Relaxed surfaces of La3V2N6 (I4/mmm)

Miller indices refer to the conventional cell with roughly a = 3.9 Å, c = 20.2 Å. A slab's termination, or an adsorbate's site, needn't be the most stable one. Unless it was free, the lattice is the bulk crystal's, which may come from another functional.

A (001) slab (3 La, 6 N and 2 V atoms), relaxed in RPBE:
11
Lattice="3.9383 0 0 0 3.9383 0 0 0 23.436" pbc="T T F"
N 0 0 7.833
La 1.969 1.969 8.19
V 0 0 9.597
N 1.969 0 9.94
N 0 1.969 9.94
La 1.969 1.969 11.718
N 1.969 0 13.496
N 0 1.969 13.496
V 0 0 13.839
La 1.969 1.969 15.246
N 0 0 15.603

A (001) slab with O added as an adsorbate (12 La, 24 N, 1 O and 8 V atoms), relaxed in RPBE with the first 24 atoms held:
45
Lattice="7.8765 0 0 0 7.8765 0 0 0 23.436" pbc="T T F"
N 0 0 6.583
N 3.938 0 6.583
N 0 3.938 6.583
N 3.938 3.938 6.583
La 1.969 1.969 6.94
La 5.907 1.969 6.94
La 1.969 5.907 6.94
La 5.907 5.907 6.94
V 0 0 8.347
V 3.938 0 8.347
V 0 3.938 8.347
V 3.938 3.938 8.347
N 1.969 0 8.69
N 5.907 0 8.69
N 0 1.969 8.69
N 3.938 1.969 8.69
N 1.969 3.938 8.69
N 5.907 3.938 8.69
N 0 5.907 8.69
N 3.938 5.907 8.69
La 1.969 1.969 10.468
La 5.907 1.969 10.468
La 1.969 5.907 10.468
La 5.907 5.907 10.468
N 5.944 0 12.19
N 0.009 1.975 12.186
N 3.955 1.966 12.229
N 1.981 3.938 12.168
N 5.908 3.938 12.217
N 0.009 5.901 12.186
N 3.955 5.91 12.229
N 1.984 0 12.323
V 7.869 0 12.495
V 0.034 3.938 12.548
V 3.958 0 12.582
V 3.904 3.938 12.572
La 5.897 1.995 13.98
La 5.897 5.882 13.98
La 1.944 1.92 14.055
La 1.944 5.956 14.055
N 4.084 0 14.322
N 0.025 3.938 14.309
N 3.921 3.938 14.328
N 7.797 0 14.383
O 1.005 0 15.332

A (001) slab with O added as an adsorbate (12 La, 24 N, 1 O and 8 V atoms), relaxed in RPBE with the first 24 atoms held:
45
Lattice="7.8765 0 0 0 7.8765 0 0 0 23.436" pbc="T T F"
N 0 0 6.583
N 3.938 0 6.583
N 0 3.938 6.583
N 3.938 3.938 6.583
La 1.969 1.969 6.94
La 5.907 1.969 6.94
La 1.969 5.907 6.94
La 5.907 5.907 6.94
V 0 0 8.347
V 3.938 0 8.347
V 0 3.938 8.347
V 3.938 3.938 8.347
N 1.969 0 8.69
N 5.907 0 8.69
N 0 1.969 8.69
N 3.938 1.969 8.69
N 1.969 3.938 8.69
N 5.907 3.938 8.69
N 0 5.907 8.69
N 3.938 5.907 8.69
La 1.969 1.969 10.468
La 5.907 1.969 10.468
La 1.969 5.907 10.468
La 5.907 5.907 10.468
N 5.915 0.004 12.139
N 0.004 5.915 12.139
N 3.953 1.978 12.213
N 5.915 3.943 12.227
N 1.978 3.953 12.213
N 3.943 5.915 12.227
N 1.977 0.007 12.308
N 0.007 1.977 12.308
V 7.863 7.863 12.484
V 3.967 0.025 12.57
V 3.943 3.943 12.575
V 0.025 3.967 12.57
La 5.959 1.962 14.009
La 5.894 5.894 14.001
La 1.962 5.959 14.009
La 1.999 1.999 14.051
N 4.072 0.019 14.322
N 3.939 3.939 14.333
N 0.019 4.072 14.322
N 7.747 7.747 14.345
O 0.541 0.541 15.385

A (001) slab with O added as an adsorbate (12 La, 24 N, 1 O and 8 V atoms), relaxed in RPBE with the first 24 atoms held:
45
Lattice="7.8765 0 0 0 7.8765 0 0 0 23.436" pbc="T T F"
N 0 0 6.583
N 3.938 0 6.583
N 0 3.938 6.583
N 3.938 3.938 6.583
La 1.969 1.969 6.94
La 5.907 1.969 6.94
La 1.969 5.907 6.94
La 5.907 5.907 6.94
V 0 0 8.347
V 3.938 0 8.347
V 0 3.938 8.347
V 3.938 3.938 8.347
N 1.969 0 8.69
N 5.907 0 8.69
N 0 1.969 8.69
N 3.938 1.969 8.69
N 1.969 3.938 8.69
N 5.907 3.938 8.69
N 0 5.907 8.69
N 3.938 5.907 8.69
La 1.969 1.969 10.468
La 5.907 1.969 10.468
La 1.969 5.907 10.468
La 5.907 5.907 10.468
N 1.984 0 12.22
N 5.892 0 12.22
N 0 1.984 12.22
N 3.938 1.976 12.243
N 1.976 3.938 12.243
N 5.9 3.938 12.243
N 0 5.892 12.22
N 3.938 5.9 12.243
V 0 0 12.57
V 3.938 0 12.577
V 0 3.938 12.577
V 3.938 3.938 12.586
La 1.982 1.982 13.991
La 5.895 1.982 13.991
La 1.982 5.895 13.991
La 5.895 5.895 13.991
N 0 0 14.333
N 3.938 0 14.337
N 0 3.938 14.337
N 3.938 3.938 14.348
O 0 0 15.665

A (001) slab (12 La, 24 N and 8 V atoms), relaxed in RPBE with the first 24 atoms held:
44
Lattice="7.8765 0 0 0 7.8765 0 0 0 23.436" pbc="T T F"
N 0 0 6.583
N 3.938 0 6.583
N 0 3.938 6.583
N 3.938 3.938 6.583
La 1.969 1.969 6.94
La 5.907 1.969 6.94
La 1.969 5.907 6.94
La 5.907 5.907 6.94
V 0 0 8.347
V 3.938 0 8.347
V 0 3.938 8.347
V 3.938 3.938 8.347
N 1.969 0 8.69
N 5.907 0 8.69
N 0 1.969 8.69
N 3.938 1.969 8.69
N 1.969 3.938 8.69
N 5.907 3.938 8.69
N 0 5.907 8.69
N 3.938 5.907 8.69
La 1.969 1.969 10.468
La 5.907 1.969 10.468
La 1.969 5.907 10.468
La 5.907 5.907 10.468
N 1.969 0 12.247
N 5.908 0 12.246
N 0 1.969 12.246
N 3.938 1.969 12.244
N 1.969 3.938 12.245
N 5.907 3.938 12.243
N 0 5.908 12.246
N 3.938 5.907 12.244
V -0.001 0 12.59
V 3.937 0 12.588
V 0 3.938 12.589
V 3.939 3.938 12.587
La 1.97 1.969 13.996
La 5.908 1.97 13.996
La 1.97 5.908 13.996
La 5.908 5.907 13.996
N 3.936 0 14.352
N 7.875 0 14.354
N 3.938 3.938 14.35
N 7.874 3.938 14.352
